Relaxed structures: YAlC

In YAlC, one Al atom in 12 was replaced by Zn or Ge. All runs used one cell of 36 atoms, in which the atoms and the lattice relaxed.

YAlC (Cmcm), relaxed in HSE06:
{"group": "Cmcm", "cell": {"a": 3.396, "b": 11.426, "c": 5.033}, "sites": [["Al", "4c", 0, 0.4289, 0.25], ["C", "4c", 0, 0.1732, 0.75], ["Y", "4c", 0, 0.1733, 0.25]]}

Zn substituting for Al in YAlC (Cmcm), 1 in 12, relaxed in r2SCAN:
{"group": "Imm2", "cell": {"a": 10.064, "b": 10.247, "c": 11.412}, "sites": [["Al", "2b", 0, 0.5, 0.0541], ["Al", "4c", 0.2476, 0, 0.6952], ["Al", "4d", 0, 0.1657, 0.0531], ["Al", "4d", 0, 0.3344, 0.5525], ["Al", "8e", 0.2496, 0.1658, 0.1969], ["C", "2a", 0, 0, 0.9509], ["C", "2b", 0, 0.5, 0.4521], ["C", "4c", 0.2499, 0, 0.2985], ["C", "4d", 0, 0.1712, 0.4497], ["C", "4d", 0, 0.3332, 0.9527], ["C", "8e", 0.2498, 0.1666, 0.7967], ["Y", "2a", 0, 0, 0.3029], ["Y", "2b", 0, 0.5, 0.798], ["Y", "4c", 0.25, 0, 0.9519], ["Y", "4d", 0, 0.1668, 0.795], ["Y", "4d", 0, 0.3336, 0.2967], ["Y", "8e", 0.2482, 0.1666, 0.4543], ["Zn", "2a", 0, 0, 0.5597]]}

Zn substituting for Al in YAlC (Cmcm), 1 in 12, relaxed in PBEsol:
{"group": "Imm2", "cell": {"a": 9.966, "b": 10.195, "c": 11.27}, "sites": [["Al", "2b", 0, 0.5, 0.0543], ["Al", "4c", 0.2473, 0, 0.695], ["Al", "4d", 0, 0.1658, 0.0533], ["Al", "4d", 0, 0.3342, 0.5529], ["Al", "8e", 0.2497, 0.1659, 0.1967], ["C", "2a", 0, 0, 0.9492], ["C", "2b", 0, 0.5, 0.4505], ["C", "4c", 0.25, 0, 0.3002], ["C", "4d", 0, 0.1702, 0.4486], ["C", "4d", 0, 0.3332, 0.9508], ["C", "8e", 0.2498, 0.1666, 0.7986], ["Y", "2a", 0, 0, 0.3013], ["Y", "2b", 0, 0.5, 0.7973], ["Y", "4c", 0.25, 0.5, 0.4527], ["Y", "4d", 0, 0.1667, 0.7945], ["Y", "4d", 0, 0.3336, 0.2961], ["Y", "8e", 0.2484, 0.1664, 0.4549], ["Zn", "2a", 0, 0, 0.5586]]}

Zn substituting for Al in YAlC (Cmcm), 1 in 12, relaxed in HSE06:
{"group": "Imm2", "cell": {"a": 10.037, "b": 10.224, "c": 11.409}, "sites": [["Al", "2b", 0, 0.5, 0.0537], ["Al", "4c", 0.2477, 0, 0.6958], ["Al", "4d", 0, 0.1659, 0.0528], ["Al", "4d", 0, 0.3342, 0.5519], ["Al", "8e", 0.2496, 0.166, 0.1973], ["C", "2a", 0, 0, 0.9502], ["C", "2b", 0, 0.5, 0.4513], ["C", "4c", 0.25, 0.5, 0.7993], ["C", "4d", 0, 0.1715, 0.4481], ["C", "4d", 0, 0.3333, 0.9516], ["C", "8e", 0.2498, 0.1666, 0.798], ["Y", "2a", 0, 0, 0.3031], ["Y", "2b", 0, 0.5, 0.7987], ["Y", "4c", 0.2499, 0.5, 0.4513], ["Y", "4d", 0, 0.1669, 0.7962], ["Y", "4d", 0, 0.3338, 0.2973], ["Y", "8e", 0.2481, 0.1666, 0.4534], ["Zn", "2a", 0, 0, 0.5591]]}

Ge substituting for Al in YAlC (Cmcm), 1 in 12, relaxed in r2SCAN:
{"group": "Imm2", "cell": {"a": 10.125, "b": 10.192, "c": 11.397}, "sites": [["Al", "2b", 0, 0.5, 0.0553], ["Al", "4c", 0.241, 0.5, 0.1941], ["Al", "4d", 0, 0.1649, 0.0536], ["Al", "4d", 0, 0.3367, 0.5559], ["Al", "8e", 0.2497, 0.1651, 0.1954], ["C", "2a", 0, 0, 0.9499], ["C", "2b", 0, 0.5, 0.4516], ["C", "4c", 0.2496, 0, 0.2991], ["C", "4d", 0, 0.1665, 0.4558], ["C", "4d", 0, 0.3323, 0.9531], ["C", "8e", 0.2499, 0.3338, 0.294], ["Ge", "2a", 0, 0, 0.56], ["Y", "2a", 0, 0, 0.2997], ["Y", "2b", 0, 0.5, 0.7985], ["Y", "4c", 0.2494, 0, 0.9504], ["Y", "4d", 0, 0.1671, 0.7958], ["Y", "4d", 0, 0.3312, 0.2982], ["Y", "8e", 0.249, 0.3338, 0.9538]]}

Ge substituting for Al in YAlC (Cmcm), 1 in 12, relaxed in PBEsol:
{"group": "Imm2", "cell": {"a": 10.027, "b": 10.143, "c": 11.266}, "sites": [["Al", "2b", 0, 0.5, 0.0552], ["Al", "4c", 0.2419, 0.5, 0.1942], ["Al", "4d", 0, 0.165, 0.0538], ["Al", "4d", 0, 0.3367, 0.5559], ["Al", "8e", 0.2498, 0.165, 0.1953], ["C", "2a", 0, 0, 0.9486], ["C", "2b", 0, 0.5, 0.4497], ["C", "4c", 0.2496, 0, 0.3006], ["C", "4d", 0, 0.1662, 0.4546], ["C", "4d", 0, 0.3324, 0.9517], ["C", "8e", 0.2499, 0.1664, 0.7958], ["Ge", "2a", 0, 0, 0.5599], ["Y", "2a", 0, 0, 0.2991], ["Y", "2b", 0, 0.5, 0.7979], ["Y", "4c", 0.2494, 0, 0.951], ["Y", "4d", 0, 0.1668, 0.7952], ["Y", "4d", 0, 0.3312, 0.2977], ["Y", "8e", 0.249, 0.3335, 0.954]]}

Ge substituting for Al in YAlC (Cmcm), 1 in 12, relaxed in HSE06:
{"group": "Imm2", "cell": {"a": 10.096, "b": 10.163, "c": 11.385}, "sites": [["Al", "2b", 0, 0.5, 0.0549], ["Al", "4c", 0.2415, 0.5, 0.1943], ["Al", "4d", 0, 0.1649, 0.0534], ["Al", "4d", 0, 0.3368, 0.5557], ["Al", "8e", 0.2497, 0.165, 0.1957], ["C", "2a", 0, 0, 0.949], ["C", "2b", 0, 0.5, 0.4505], ["C", "4c", 0.2495, 0, 0.3002], ["C", "4d", 0, 0.1663, 0.4551], ["C", "4d", 0, 0.3323, 0.9521], ["C", "8e", 0.2499, 0.3338, 0.295], ["Ge", "2a", 0, 0, 0.5596], ["Y", "2a", 0, 0, 0.3001], ["Y", "2b", 0, 0.5, 0.799], ["Y", "4c", 0.2493, 0, 0.9497], ["Y", "4d", 0, 0.1671, 0.7965], ["Y", "4d", 0, 0.3311, 0.299], ["Y", "8e", 0.2489, 0.3338, 0.953]]}
